Relaxed point defects in BaPd2Cd3 (P6/mmm)

Each is one defect in a periodic cell, named by the atoms that it adds and removes. Nearby atoms may have rearranged, and its site needn't be the most stable one. Unless it was free, the lattice is the bulk crystal's, which may come from another functional.

One Ba vacancy (Ba8Cd27Pd18), relaxed in r2SCAN+rVV10:
53
Lattice="-9.0293 -5.2131 0 9.0293 -5.2131 0 0 0 13.0659" pbc="T T T"
Pd 0 -6.824 0
Ba -3.01 -5.213 0
Ba 3.01 -5.213 0
Pd 0 -3.603 0
Pd -5.909 -3.412 0
Pd 5.909 -3.412 0
Pd -3.12 -1.801 0
Pd 3.12 -1.801 0
Cd -1.49 -7.845 2.105
Cd 1.49 -7.845 2.105
Cd -6.049 -5.213 2.105
Cd 6.049 -5.213 2.105
Cd -1.49 -2.581 2.105
Cd 1.49 -2.581 2.105
Cd 0 -5.213 2.232
Cd -4.515 -2.607 2.232
Cd 4.515 -2.607 2.232
Ba 0 0 4.245
Pd 0 -6.996 4.335
Ba -3.01 -5.213 4.346
Ba 3.01 -5.213 4.346
Pd -6.059 -3.498 4.335
Pd 6.059 -3.498 4.335
Pd 0 -3.43 4.335
Pd -2.971 -1.715 4.335
Pd 2.971 -1.715 4.335
Cd -1.495 -7.836 6.533
Cd 1.495 -7.836 6.533
Cd -6.038 -5.213 6.533
Cd 0 -5.213 6.533
Cd 6.038 -5.213 6.533
Cd -4.515 -2.607 6.533
Cd -1.495 -2.59 6.533
Cd 1.495 -2.59 6.533
Cd 4.515 -2.607 6.533
Pd 0 -6.996 8.731
Ba -3.01 -5.213 8.719
Ba 3.01 -5.213 8.719
Pd -6.059 -3.498 8.731
Pd 6.059 -3.498 8.731
Pd 0 -3.43 8.731
Pd -2.971 -1.715 8.731
Pd 2.971 -1.715 8.731
Ba 0 0 8.821
Cd 0 -5.213 10.834
Cd -4.515 -2.607 10.834
Cd 4.515 -2.607 10.834
Cd -1.49 -7.845 10.961
Cd 1.49 -7.845 10.961
Cd -6.049 -5.213 10.961
Cd 6.049 -5.213 10.961
Cd -1.49 -2.581 10.961
Cd 1.49 -2.581 10.961
